Relaxed structures from a DFT study of these cases:
- a 2-atom Mn cluster on bare AlN(10-10)
- a single Mn adatom on bare AlN(10-10)
- a 3-atom Mn cluster on bare AlN(10-10)
- a 4-atom Mn cluster on bare AlN(10-10)
- a 5-atom Mn cluster on bare AlN(10-10)
- a 6-atom Mn cluster on bare AlN(10-10)

They can include metastable forms and reference structures, such as a clean host or a free molecule. Learned potentials proposed many of the starting structures, and made any amorphous part.

A slab (Al48Mn4N48, net moment 10 μB), relaxed in r2SCAN+rVV10 with the first 48 atoms held:
100
Lattice="10.556 0 0 -4.6852 8.7729 0 0 0 27.4" pbc="T T F"
N 8.3 0.931 2
N 0.482 2.393 2
N 3.22 3.856 2
N 5.958 5.318 2
N -1.861 6.78 2
N 0.877 8.242 2
Al 1.306 0.851 2.201
Al 4.044 2.313 2.201
Al 6.782 3.775 2.201
Al -1.037 5.237 2.201
Al 1.701 6.699 2.201
Al 4.439 8.161 2.201
Al 6.656 0.716 2.763
N 3.024 0.928 2.84
Al -1.162 2.178 2.763
N 5.762 2.39 2.84
Al 1.576 3.64 2.763
N -2.057 3.853 2.84
Al 4.313 5.102 2.763
N 0.681 5.315 2.84
Al -3.505 6.564 2.763
N 3.419 6.777 2.84
Al -0.767 8.026 2.763
N -4.399 8.239 2.84
N 6.92 0.221 4.64
N -0.898 1.683 4.64
N 1.84 3.146 4.64
N 4.577 4.608 4.64
N -3.241 6.07 4.64
N -0.503 7.532 4.64
Al -0.01 0.019 4.68
Al 2.728 1.482 4.68
Al 5.466 2.944 4.68
Al -2.352 4.406 4.68
Al 0.386 5.868 4.68
Al 3.124 7.33 4.68
Al 5.277 0.003 5.512
N 1.644 0.218 5.535
Al 8.015 1.465 5.512
N 4.381 1.681 5.535
Al 0.197 2.927 5.512
N 7.119 3.143 5.535
Al 2.935 4.389 5.512
N -0.699 4.605 5.535
Al 5.672 5.852 5.512
N 2.039 6.067 5.535
Al -2.146 7.314 5.512
N 4.776 7.529 5.535
Al 1.36 0.731 7.333
N 8.279 0.948 7.335
Al 4.113 2.204 7.33
N 0.469 2.413 7.32
Al 6.843 3.666 7.348
N 3.218 3.878 7.314
Al -0.984 5.13 7.336
N 5.95 5.346 7.337
Al 1.76 6.594 7.334
N -1.873 6.798 7.317
Al 4.502 8.045 7.35
N 0.862 8.258 7.318
Al 6.616 0.733 8.209
N 3.016 0.951 8.17
Al 9.378 2.201 8.184
N 5.749 2.414 8.222
Al 1.572 3.678 8.168
N -2.058 3.879 8.237
Al 4.291 5.13 8.205
N 0.667 5.334 8.21
Al -3.505 6.612 8.217
N 3.397 6.799 8.221
Al -0.788 8.053 8.204
N -4.415 8.271 8.23
N 6.9 0.189 10.044
Al 2.718 1.429 9.967
N 9.665 1.659 10.036
N 1.855 3.131 9.964
N 4.585 4.586 10.03
Al 0.406 5.863 10.013
N -3.216 6.071 10.045
N -0.496 7.513 9.988
Al 5.494 2.925 10.065
Al 8.19 4.383 10.079
Al 3.158 7.309 10.058
Al -4.652 8.752 10.114
Al 7.941 1.558 10.667
Al 0.19 2.985 10.672
Al 5.621 5.96 10.673
N 4.355 1.68 10.82
Al 5.219 0.017 10.92
N 1.676 0.247 10.868
N 7.132 3.119 10.871
Al 2.932 4.359 10.897
N -0.665 4.566 10.919
N 2.067 6.012 10.851
N 4.781 7.508 10.869
Al -2.152 7.41 10.958
Mn -0.999 5.588 12.628
Mn 3.64 1.757 12.698
Mn 1.828 6.315 12.8
Mn -0.199 7.981 13.433

A slab (Al48Mn4N48), relaxed in r2SCAN+rVV10 with the first 48 atoms held:
100
Lattice="10.556 0 0 -4.6852 8.7729 0 0 0 27.4" pbc="T T F"
N 8.3 0.931 2
N 0.482 2.393 2
N 3.22 3.856 2
N 5.958 5.318 2
N -1.861 6.78 2
N 0.877 8.242 2
Al 1.306 0.851 2.201
Al 4.044 2.313 2.201
Al 6.782 3.775 2.201
Al -1.037 5.237 2.201
Al 1.701 6.699 2.201
Al 4.439 8.161 2.201
Al 6.656 0.716 2.763
N 3.024 0.928 2.84
Al -1.162 2.178 2.763
N 5.762 2.39 2.84
Al 1.576 3.64 2.763
N -2.057 3.853 2.84
Al 4.313 5.102 2.763
N 0.681 5.315 2.84
Al -3.505 6.564 2.763
N 3.419 6.777 2.84
Al -0.767 8.026 2.763
N -4.399 8.239 2.84
N 6.92 0.221 4.64
N -0.898 1.683 4.64
N 1.84 3.146 4.64
N 4.577 4.608 4.64
N -3.241 6.07 4.64
N -0.503 7.532 4.64
Al -0.01 0.019 4.68
Al 2.728 1.482 4.68
Al 5.466 2.944 4.68
Al -2.352 4.406 4.68
Al 0.386 5.868 4.68
Al 3.124 7.33 4.68
Al 5.277 0.003 5.512
N 1.644 0.218 5.535
Al 8.015 1.465 5.512
N 4.381 1.681 5.535
Al 0.197 2.927 5.512
N 7.119 3.143 5.535
Al 2.935 4.389 5.512
N -0.699 4.605 5.535
Al 5.672 5.852 5.512
N 2.039 6.067 5.535
Al -2.146 7.314 5.512
N 4.776 7.529 5.535
Al 1.354 0.734 7.329
N 8.283 0.951 7.349
Al 4.115 2.206 7.33
N 0.463 2.408 7.312
N 3.223 3.877 7.308
Al -0.99 5.125 7.326
N 5.943 5.344 7.345
Al 1.772 6.601 7.325
N -1.876 6.799 7.318
N 0.87 8.265 7.315
Al 6.848 3.665 7.357
Al 4.492 8.04 7.364
N 0.674 5.333 8.148
Al 6.624 0.727 8.232
N 3.009 0.946 8.176
Al -1.175 2.215 8.201
N 5.751 2.411 8.223
Al 1.571 3.673 8.152
Al 4.277 5.131 8.224
Al -3.506 6.595 8.217
Al -0.781 8.062 8.178
N -4.409 8.266 8.239
N -2.057 3.888 8.251
N 3.386 6.802 8.256
N 1.853 3.12 9.916
Al 0.413 5.856 9.917
Al 2.733 1.465 9.958
N 4.565 4.593 10.048
N -0.483 7.522 9.953
N 6.898 0.181 10.08
N -0.874 1.68 10.066
Al 5.503 2.945 10.055
Al -2.311 4.381 10.137
N -3.207 6.056 10.063
Al 3.115 7.268 10.149
Al 5.853 8.749 10.081
Al 7.946 1.559 10.69
Al 0.215 3.038 10.721
Al 5.618 5.949 10.691
N 4.369 1.686 10.802
Al 5.211 0.02 10.948
N 1.664 0.212 10.864
N 7.135 3.121 10.875
N -0.61 4.637 10.899
N 1.991 5.973 10.898
Al -2.096 7.333 10.858
N 4.786 7.503 10.887
Al 2.894 4.327 10.96
Mn 0.711 5.664 12.537
Mn 3.806 2.073 12.678
Mn 1.983 0.256 12.799
Mn -0.287 8.002 13.442

A slab (Al48Mn4N48, net moment 18 μB), relaxed in r2SCAN+rVV10 with the first 48 atoms held:
100
Lattice="10.556 0 0 -4.6852 8.7729 0 0 0 27.4" pbc="T T F"
N 8.3 0.931 2
N 0.482 2.393 2
N 3.22 3.856 2
N 5.958 5.318 2
N -1.861 6.78 2
N 0.877 8.242 2
Al 1.306 0.851 2.201
Al 4.044 2.313 2.201
Al 6.782 3.775 2.201
Al -1.037 5.237 2.201
Al 1.701 6.699 2.201
Al 4.439 8.161 2.201
Al 6.656 0.716 2.763
N 3.024 0.928 2.84
Al -1.162 2.178 2.763
N 5.762 2.39 2.84
Al 1.576 3.64 2.763
N -2.057 3.853 2.84
Al 4.313 5.102 2.763
N 0.681 5.315 2.84
Al -3.505 6.564 2.763
N 3.419 6.777 2.84
Al -0.767 8.026 2.763
N -4.399 8.239 2.84
N 6.92 0.221 4.64
N -0.898 1.683 4.64
N 1.84 3.146 4.64
N 4.577 4.608 4.64
N -3.241 6.07 4.64
N -0.503 7.532 4.64
Al -0.01 0.019 4.68
Al 2.728 1.482 4.68
Al 5.466 2.944 4.68
Al -2.352 4.406 4.68
Al 0.386 5.868 4.68
Al 3.124 7.33 4.68
Al 5.277 0.003 5.512
N 1.644 0.218 5.535
Al 8.015 1.465 5.512
N 4.381 1.681 5.535
Al 0.197 2.927 5.512
N 7.119 3.143 5.535
Al 2.935 4.389 5.512
N -0.699 4.605 5.535
Al 5.672 5.852 5.512
N 2.039 6.067 5.535
Al -2.146 7.314 5.512
N 4.776 7.529 5.535
Al 1.374 0.734 7.345
N 8.284 0.946 7.322
Al 4.106 2.2 7.346
N 0.479 2.416 7.322
Al 6.838 3.67 7.334
N 3.222 3.885 7.332
Al -0.981 5.131 7.334
N 5.951 5.34 7.315
Al 1.76 6.585 7.346
N -1.876 6.798 7.315
Al 4.498 8.04 7.345
N 0.851 8.256 7.332
Al 6.634 0.735 8.18
N 3.012 0.964 8.225
Al -1.171 2.194 8.166
N 5.763 2.416 8.224
Al 1.572 3.67 8.18
N -2.062 3.861 8.217
Al 4.317 5.157 8.208
N 0.659 5.328 8.224
Al -3.533 6.616 8.2
N 3.395 6.807 8.225
Al -0.814 8.054 8.209
N -4.421 8.281 8.2
N 6.924 0.196 10.029
N -0.887 1.664 10.004
N 1.858 3.129 10.029
Al -2.359 4.418 10.009
N 4.604 4.6 10.032
N -3.236 6.061 9.961
N -0.512 7.506 10.033
Al 2.741 1.424 10.106
Al 5.443 2.913 10.056
Al 0.424 5.871 10.057
Al 3.164 7.287 10.106
Al -4.66 8.726 10.077
Al 5.199 0.103 10.669
Al 7.985 1.523 10.677
Al 0.165 2.985 10.677
Al 2.895 4.51 10.669
N 1.64 0.205 10.865
N 4.398 1.666 10.872
N 7.14 3.111 10.882
N -0.685 4.57 10.882
Al 5.67 5.935 10.913
N 2.042 6.045 10.873
Al -2.213 7.362 10.913
N 4.789 7.524 10.866
Mn 6.811 3.942 12.655
Mn -1.193 5.306 12.653
Mn 7.079 6.508 13.252
Mn -2.376 4.46 14.881

A slab (Al48Mn4N48, net moment 18 μB), relaxed in r2SCAN+rVV10 with the first 48 atoms held:
100
Lattice="10.556 0 0 -4.6852 8.7729 0 0 0 27.4" pbc="T T F"
N 8.3 0.931 2
N 0.482 2.393 2
N 3.22 3.856 2
N 5.958 5.318 2
N -1.861 6.78 2
N 0.877 8.242 2
Al 1.306 0.851 2.201
Al 4.044 2.313 2.201
Al 6.782 3.775 2.201
Al -1.037 5.237 2.201
Al 1.701 6.699 2.201
Al 4.439 8.161 2.201
Al 6.656 0.716 2.763
N 3.024 0.928 2.84
Al -1.162 2.178 2.763
N 5.762 2.39 2.84
Al 1.576 3.64 2.763
N -2.057 3.853 2.84
Al 4.313 5.102 2.763
N 0.681 5.315 2.84
Al -3.505 6.564 2.763
N 3.419 6.777 2.84
Al -0.767 8.026 2.763
N -4.399 8.239 2.84
N 6.92 0.221 4.64
N -0.898 1.683 4.64
N 1.84 3.146 4.64
N 4.577 4.608 4.64
N -3.241 6.07 4.64
N -0.503 7.532 4.64
Al -0.01 0.019 4.68
Al 2.728 1.482 4.68
Al 5.466 2.944 4.68
Al -2.352 4.406 4.68
Al 0.386 5.868 4.68
Al 3.124 7.33 4.68
Al 5.277 0.003 5.512
N 1.644 0.218 5.535
Al 8.015 1.465 5.512
N 4.381 1.681 5.535
Al 0.197 2.927 5.512
N 7.119 3.143 5.535
Al 2.935 4.389 5.512
N -0.699 4.605 5.535
Al 5.672 5.852 5.512
N 2.039 6.067 5.535
Al -2.146 7.314 5.512
N 4.776 7.529 5.535
Al 1.362 0.739 7.343
N 8.294 0.957 7.334
Al 4.105 2.204 7.343
N 0.471 2.414 7.314
Al 6.841 3.661 7.346
N 3.208 3.876 7.314
Al -0.977 5.12 7.337
N 5.939 5.338 7.334
Al 1.765 6.585 7.337
N -1.873 6.795 7.325
Al 4.5 8.049 7.346
N 0.871 8.261 7.325
Al 6.638 0.759 8.184
N 3.012 0.95 8.203
Al -1.159 2.215 8.207
N 5.747 2.422 8.227
Al 1.561 3.667 8.191
N -2.065 3.881 8.223
Al 4.28 5.12 8.207
N 0.667 5.341 8.211
Al 7.026 6.603 8.184
N 3.399 6.799 8.223
Al -0.789 8.067 8.168
N 6.139 8.268 8.226
N 6.93 0.201 10.033
N -0.878 1.677 10.035
N 1.849 3.128 9.962
N 4.57 4.587 10.036
Al 0.402 5.838 10.026
N -3.229 6.05 10.033
N -0.49 7.508 10.006
Al 2.738 1.464 10.06
Al 5.48 2.922 10.104
Al 8.203 4.365 10.063
Al 3.158 7.308 10.063
Al 5.871 8.769 10.104
Al 5.205 0.124 10.672
Al 7.968 1.584 10.677
Al 5.6 5.957 10.675
Al -2.205 7.441 10.672
N 1.655 0.216 10.854
N 4.377 1.669 10.854
Al 0.234 2.937 10.883
N 7.133 3.131 10.874
Al 2.906 4.364 10.884
N -0.694 4.6 10.861
N 2.039 6.061 10.861
N 4.779 7.51 10.872
Mn -0.512 4.497 12.8
Mn 2.017 5.853 12.801
Mn 1.809 3.203 13.261
Mn 0.732 5.204 14.985

A slab (Al48Mn4N48, net moment 10 μB), relaxed in r2SCAN+rVV10 with the first 48 atoms held:
100
Lattice="10.556 0 0 -4.6852 8.7729 0 0 0 27.4" pbc="T T F"
N 8.3 0.931 2
N 0.482 2.393 2
N 3.22 3.856 2
N 5.958 5.318 2
N -1.861 6.78 2
N 0.877 8.242 2
Al 1.306 0.851 2.201
Al 4.044 2.313 2.201
Al 6.782 3.775 2.201
Al -1.037 5.237 2.201
Al 1.701 6.699 2.201
Al 4.439 8.161 2.201
Al 6.656 0.716 2.763
N 3.024 0.928 2.84
Al -1.162 2.178 2.763
N 5.762 2.39 2.84
Al 1.576 3.64 2.763
N -2.057 3.853 2.84
Al 4.313 5.102 2.763
N 0.681 5.315 2.84
Al -3.505 6.564 2.763
N 3.419 6.777 2.84
Al -0.767 8.026 2.763
N -4.399 8.239 2.84
N 6.92 0.221 4.64
N -0.898 1.683 4.64
N 1.84 3.146 4.64
N 4.577 4.608 4.64
N -3.241 6.07 4.64
N -0.503 7.532 4.64
Al -0.01 0.019 4.68
Al 2.728 1.482 4.68
Al 5.466 2.944 4.68
Al -2.352 4.406 4.68
Al 0.386 5.868 4.68
Al 3.124 7.33 4.68
Al 5.277 0.003 5.512
N 1.644 0.218 5.535
Al 8.015 1.465 5.512
N 4.381 1.681 5.535
Al 0.197 2.927 5.512
N 7.119 3.143 5.535
Al 2.935 4.389 5.512
N -0.699 4.605 5.535
Al 5.672 5.852 5.512
N 2.039 6.067 5.535
Al -2.146 7.314 5.512
N 4.776 7.529 5.535
Al 1.372 0.748 7.334
N 8.285 0.947 7.312
N 0.473 2.412 7.315
Al 6.829 3.657 7.324
N 3.2 3.873 7.342
Al -0.963 5.131 7.325
N 5.941 5.337 7.317
N -1.862 6.803 7.313
Al 4.487 8.052 7.332
N 0.868 8.27 7.343
Al 4.112 2.199 7.359
Al 1.757 6.585 7.357
N 8.491 3.864 8.141
Al 6.656 0.763 8.218
N 3.009 0.95 8.228
Al 9.38 2.196 8.192
Al 1.534 3.66 8.221
Al 4.299 5.126 8.194
N 0.658 5.338 8.243
Al -3.517 6.609 8.153
N 3.414 6.801 8.237
Al -0.788 8.049 8.216
N 6.141 8.262 8.195
N 5.759 2.432 8.252
Al 8.214 4.373 9.902
N -3.229 6.05 9.935
Al 0.005 0.022 9.994
N 6.942 0.233 10.045
N 9.66 1.663 9.966
Al 2.766 1.471 10.069
Al 5.527 2.909 10.14
N 1.818 3.12 10.055
N 4.601 4.584 10.055
Al 0.386 5.82 10.119
Al 3.1 7.306 10.073
N -0.502 7.499 10.053
Al 5.225 0.105 10.686
Al 2.866 4.484 10.681
Al 5.677 5.922 10.693
N 1.666 0.171 10.826
N 4.399 1.662 10.88
Al 0.13 2.928 10.947
N 7.202 3.201 10.92
N -0.775 4.575 10.862
N 2.049 6.042 10.877
Al -2.178 7.289 10.874
N 4.805 7.495 10.885
Al 8.042 1.524 10.97
Mn -2.021 4.039 12.507
Mn 4.477 8.41 12.641
Mn 1.392 0.311 12.788
Mn -0.608 1.981 13.405

A slab (Al48Mn4N48, net moment 8 μB), relaxed in r2SCAN+rVV10 with the first 48 atoms held:
100
Lattice="10.556 0 0 -4.6852 8.7729 0 0 0 27.4" pbc="T T F"
N 8.3 0.931 2
N 0.482 2.393 2
N 3.22 3.856 2
N 5.958 5.318 2
N -1.861 6.78 2
N 0.877 8.242 2
Al 1.306 0.851 2.201
Al 4.044 2.313 2.201
Al 6.782 3.775 2.201
Al -1.037 5.237 2.201
Al 1.701 6.699 2.201
Al 4.439 8.161 2.201
Al 6.656 0.716 2.763
N 3.024 0.928 2.84
Al -1.162 2.178 2.763
N 5.762 2.39 2.84
Al 1.576 3.64 2.763
N -2.057 3.853 2.84
Al 4.313 5.102 2.763
N 0.681 5.315 2.84
Al -3.505 6.564 2.763
N 3.419 6.777 2.84
Al -0.767 8.026 2.763
N -4.399 8.239 2.84
N 6.92 0.221 4.64
N -0.898 1.683 4.64
N 1.84 3.146 4.64
N 4.577 4.608 4.64
N -3.241 6.07 4.64
N -0.503 7.532 4.64
Al -0.01 0.019 4.68
Al 2.728 1.482 4.68
Al 5.466 2.944 4.68
Al -2.352 4.406 4.68
Al 0.386 5.868 4.68
Al 3.124 7.33 4.68
Al 5.277 0.003 5.512
N 1.644 0.218 5.535
Al 8.015 1.465 5.512
N 4.381 1.681 5.535
Al 0.197 2.927 5.512
N 7.119 3.143 5.535
Al 2.935 4.389 5.512
N -0.699 4.605 5.535
Al 5.672 5.852 5.512
N 2.039 6.067 5.535
Al -2.146 7.314 5.512
N 4.776 7.529 5.535
Al 1.371 0.734 7.346
N 8.285 0.947 7.322
Al 4.105 2.199 7.345
N 0.478 2.414 7.321
Al 6.838 3.669 7.333
N 3.22 3.883 7.332
Al -0.98 5.131 7.333
N 5.95 5.341 7.316
Al 1.762 6.585 7.345
N -1.876 6.798 7.316
Al 4.499 8.042 7.346
N 0.854 8.258 7.332
Al 6.639 0.736 8.183
N 3.012 0.961 8.224
Al -1.17 2.193 8.17
N 5.761 2.414 8.219
Al 1.568 3.666 8.183
N -2.061 3.862 8.212
Al 4.314 5.153 8.206
N 0.662 5.328 8.219
Al -3.531 6.614 8.201
N 3.398 6.805 8.224
Al -0.81 8.054 8.206
N -4.419 8.276 8.204
N 6.931 0.197 10.033
N -0.885 1.659 10.004
Al 5.439 2.909 10.047
N 1.853 3.122 10.033
Al -2.357 4.415 9.999
N 4.601 4.594 10.029
Al 0.429 5.871 10.047
N -3.233 6.056 9.966
N -0.505 7.505 10.029
Al 2.744 1.423 10.106
Al 3.163 7.284 10.106
Al -4.657 8.722 10.082
Al 5.207 0.102 10.667
Al 7.996 1.517 10.706
Al 0.164 2.972 10.706
Al 2.891 4.503 10.667
N 1.652 0.19 10.855
N 4.402 1.662 10.871
N 7.135 3.11 10.856
N -0.681 4.574 10.856
Al 5.668 5.917 10.901
N 2.042 6.04 10.871
Al -2.198 7.353 10.901
N 4.795 7.506 10.855
Mn 6.909 3.792 12.683
Mn -1.122 5.141 12.683
Mn -3.424 6.412 13.198
Mn -2.344 4.39 14.789

A slab (Al48Mn4N48, net moment 1 μB), relaxed in PBEsol with the first 48 atoms held:
100
Lattice="10.556 0 0 -4.6852 8.7729 0 0 0 27.4" pbc="T T F"
N 8.3 0.931 2
N 0.482 2.393 2
N 3.22 3.856 2
N 5.958 5.318 2
N -1.861 6.78 2
N 0.877 8.242 2
Al 1.306 0.851 2.201
Al 4.044 2.313 2.201
Al 6.782 3.775 2.201
Al -1.037 5.237 2.201
Al 1.701 6.699 2.201
Al 4.439 8.161 2.201
Al 6.656 0.716 2.763
N 3.024 0.928 2.84
Al -1.162 2.178 2.763
N 5.762 2.39 2.84
Al 1.576 3.64 2.763
N -2.057 3.853 2.84
Al 4.313 5.102 2.763
N 0.681 5.315 2.84
Al -3.505 6.564 2.763
N 3.419 6.777 2.84
Al -0.767 8.026 2.763
N -4.399 8.239 2.84
N 6.92 0.221 4.64
N -0.898 1.683 4.64
N 1.84 3.146 4.64
N 4.577 4.608 4.64
N -3.241 6.07 4.64
N -0.503 7.532 4.64
Al -0.01 0.019 4.68
Al 2.728 1.482 4.68
Al 5.466 2.944 4.68
Al -2.352 4.406 4.68
Al 0.386 5.868 4.68
Al 3.124 7.33 4.68
Al 5.277 0.003 5.512
N 1.644 0.218 5.535
Al 8.015 1.465 5.512
N 4.381 1.681 5.535
Al 0.197 2.927 5.512
N 7.119 3.143 5.535
Al 2.935 4.389 5.512
N -0.699 4.605 5.535
Al 5.672 5.852 5.512
N 2.039 6.067 5.535
Al -2.146 7.314 5.512
N 4.776 7.529 5.535
Al 1.379 0.751 7.331
N 8.276 0.945 7.311
N 0.483 2.42 7.311
Al 6.825 3.659 7.33
Al -0.964 5.137 7.33
N 5.939 5.335 7.321
N -1.861 6.806 7.319
Al 4.48 8.046 7.33
Al 4.117 2.2 7.371
N 3.206 3.88 7.357
Al 1.752 6.578 7.369
N 0.863 8.269 7.36
Al 6.656 0.761 8.242
N 3.011 0.95 8.246
Al -1.179 2.207 8.165
Al 1.539 3.664 8.238
N -2.068 3.875 8.154
Al 4.315 5.128 8.237
Al -3.518 6.599 8.167
N 3.407 6.798 8.245
Al -0.792 8.039 8.244
N -4.41 8.255 8.164
N 5.763 2.436 8.279
N 0.644 5.339 8.278
Al -0.011 0.025 9.932
N -0.89 1.667 9.906
Al -2.337 4.378 9.922
N -3.223 6.053 9.952
N 6.942 0.227 10.08
Al 2.779 1.487 10.083
N 1.831 3.129 10.07
N 4.634 4.597 10.108
Al 3.084 7.292 10.078
N -0.528 7.484 10.109
Al 5.539 2.904 10.173
Al 0.378 5.797 10.17
Al 5.218 0.099 10.713
Al 2.887 4.488 10.711
N 1.632 0.206 10.821
N 4.789 7.513 10.826
N 4.402 1.665 10.918
N -0.77 4.524 10.948
Al 5.721 5.924 10.854
N 2.043 6.04 10.917
Al -2.226 7.313 10.92
Al 8.12 1.462 10.982
Al 0.162 2.835 10.968
N 7.235 3.157 10.963
Mn -1.998 3.82 12.384
Mn 4.841 8.36 12.544
Mn 0.998 0.367 12.611
Mn -0.712 1.976 13.288

A slab (Al48Mn4N48, net moment 1 μB), relaxed in rev-vdW-DF2 with the first 48 atoms held:
100
Lattice="10.556 0 0 -4.6852 8.7729 0 0 0 27.4" pbc="T T F"
N 8.3 0.931 2
N 0.482 2.393 2
N 3.22 3.856 2
N 5.958 5.318 2
N -1.861 6.78 2
N 0.877 8.242 2
Al 1.306 0.851 2.201
Al 4.044 2.313 2.201
Al 6.782 3.775 2.201
Al -1.037 5.237 2.201
Al 1.701 6.699 2.201
Al 4.439 8.161 2.201
Al 6.656 0.716 2.763
N 3.024 0.928 2.84
Al -1.162 2.178 2.763
N 5.762 2.39 2.84
Al 1.576 3.64 2.763
N -2.057 3.853 2.84
Al 4.313 5.102 2.763
N 0.681 5.315 2.84
Al -3.505 6.564 2.763
N 3.419 6.777 2.84
Al -0.767 8.026 2.763
N -4.399 8.239 2.84
N 6.92 0.221 4.64
N -0.898 1.683 4.64
N 1.84 3.146 4.64
N 4.577 4.608 4.64
N -3.241 6.07 4.64
N -0.503 7.532 4.64
Al -0.01 0.019 4.68
Al 2.728 1.482 4.68
Al 5.466 2.944 4.68
Al -2.352 4.406 4.68
Al 0.386 5.868 4.68
Al 3.124 7.33 4.68
Al 5.277 0.003 5.512
N 1.644 0.218 5.535
Al 8.015 1.465 5.512
N 4.381 1.681 5.535
Al 0.197 2.927 5.512
N 7.119 3.143 5.535
Al 2.935 4.389 5.512
N -0.699 4.605 5.535
Al 5.672 5.852 5.512
N 2.039 6.067 5.535
Al -2.146 7.314 5.512
N 4.776 7.529 5.535
Al 1.377 0.749 7.338
N 8.279 0.946 7.319
N 0.481 2.419 7.319
Al 6.827 3.658 7.337
Al -0.963 5.135 7.338
N 5.939 5.335 7.326
N -1.863 6.805 7.325
Al 4.481 8.045 7.337
Al 4.115 2.2 7.375
N 3.205 3.88 7.36
Al 1.754 6.577 7.375
N 0.865 8.268 7.36
Al 6.654 0.76 8.248
Al -1.177 2.204 8.187
Al 1.54 3.663 8.249
N -2.067 3.873 8.17
Al 4.313 5.127 8.244
Al -3.518 6.597 8.182
Al -0.79 8.04 8.249
N 6.144 8.255 8.184
N 3.01 0.95 8.257
N 5.761 2.435 8.288
N 0.647 5.339 8.287
N 3.409 6.8 8.26
N -0.889 1.667 9.942
Al -2.335 4.373 9.944
Al -0.008 0.021 9.962
N -3.225 6.053 9.974
N 6.941 0.224 10.088
Al 2.773 1.482 10.1
N 1.829 3.128 10.086
N 4.627 4.598 10.119
Al 3.092 7.293 10.101
N -0.521 7.487 10.114
Al 5.533 2.908 10.188
Al 0.378 5.801 10.184
Al 5.222 0.096 10.744
Al 2.886 4.482 10.748
N 1.637 0.194 10.842
N 4.4 1.662 10.936
Al 5.714 5.922 10.872
N 2.044 6.039 10.937
Al -2.211 7.308 10.934
N 4.791 7.519 10.876
Al 8.1 1.47 10.996
Al 0.158 2.861 10.993
N 7.227 3.157 10.975
N -0.772 4.534 10.964
Mn -2.045 3.881 12.476
Mn 4.764 8.408 12.617
Mn 1.089 0.338 12.69
Mn -0.643 2.022 13.383

A slab (Al48Mn4N48, net moment 8 μB), relaxed in PBEsol with the first 48 atoms held:
100
Lattice="10.556 0 0 -4.6852 8.7729 0 0 0 27.4" pbc="T T F"
N 8.3 0.931 2
N 0.482 2.393 2
N 3.22 3.856 2
N 5.958 5.318 2
N -1.861 6.78 2
N 0.877 8.242 2
Al 1.306 0.851 2.201
Al 4.044 2.313 2.201
Al 6.782 3.775 2.201
Al -1.037 5.237 2.201
Al 1.701 6.699 2.201
Al 4.439 8.161 2.201
Al 6.656 0.716 2.763
N 3.024 0.928 2.84
Al -1.162 2.178 2.763
N 5.762 2.39 2.84
Al 1.576 3.64 2.763
N -2.057 3.853 2.84
Al 4.313 5.102 2.763
N 0.681 5.315 2.84
Al -3.505 6.564 2.763
N 3.419 6.777 2.84
Al -0.767 8.026 2.763
N -4.399 8.239 2.84
N 6.92 0.221 4.64
N -0.898 1.683 4.64
N 1.84 3.146 4.64
N 4.577 4.608 4.64
N -3.241 6.07 4.64
N -0.503 7.532 4.64
Al -0.01 0.019 4.68
Al 2.728 1.482 4.68
Al 5.466 2.944 4.68
Al -2.352 4.406 4.68
Al 0.386 5.868 4.68
Al 3.124 7.33 4.68
Al 5.277 0.003 5.512
N 1.644 0.218 5.535
Al 8.015 1.465 5.512
N 4.381 1.681 5.535
Al 0.197 2.927 5.512
N 7.119 3.143 5.535
Al 2.935 4.389 5.512
N -0.699 4.605 5.535
Al 5.672 5.852 5.512
N 2.039 6.067 5.535
Al -2.146 7.314 5.512
N 4.776 7.529 5.535
N 8.284 0.948 7.327
N 0.477 2.416 7.327
Al 6.839 3.668 7.339
N 3.22 3.884 7.338
Al -0.98 5.129 7.339
N 5.949 5.341 7.318
N -1.875 6.799 7.318
N 0.853 8.258 7.338
Al 1.372 0.735 7.351
Al 4.106 2.197 7.352
Al 1.762 6.583 7.351
Al 4.498 8.042 7.351
Al 6.64 0.734 8.197
N 3.01 0.963 8.239
Al -1.168 2.189 8.185
N 5.761 2.414 8.234
Al 1.569 3.663 8.197
N -2.061 3.861 8.224
Al 4.316 5.153 8.219
N 0.662 5.328 8.234
Al -3.533 6.618 8.202
N 3.398 6.807 8.239
Al -0.811 8.052 8.219
N -4.422 8.282 8.216
N 6.934 0.191 10.05
N -0.88 1.65 10.022
N 1.857 3.116 10.05
Al -2.361 4.422 10.011
N 4.606 4.595 10.044
N -3.237 6.064 9.963
N -0.508 7.501 10.044
Al 2.747 1.413 10.125
Al 5.435 2.904 10.062
Al 0.436 5.872 10.062
Al 3.17 7.277 10.125
Al -4.651 8.71 10.101
Al 5.207 0.1 10.682
Al 8.003 1.506 10.736
Al 0.17 2.96 10.736
Al 2.893 4.502 10.682
N 1.652 0.19 10.899
N 4.4 1.663 10.905
N 7.137 3.107 10.876
N -0.679 4.57 10.876
Al 5.681 5.909 10.934
N 2.043 6.042 10.905
Al -2.198 7.338 10.934
N 4.796 7.506 10.899
Mn 6.933 3.852 12.624
Mn -1.185 5.154 12.624
Mn -3.396 6.36 13.174
Mn -2.343 4.389 14.526
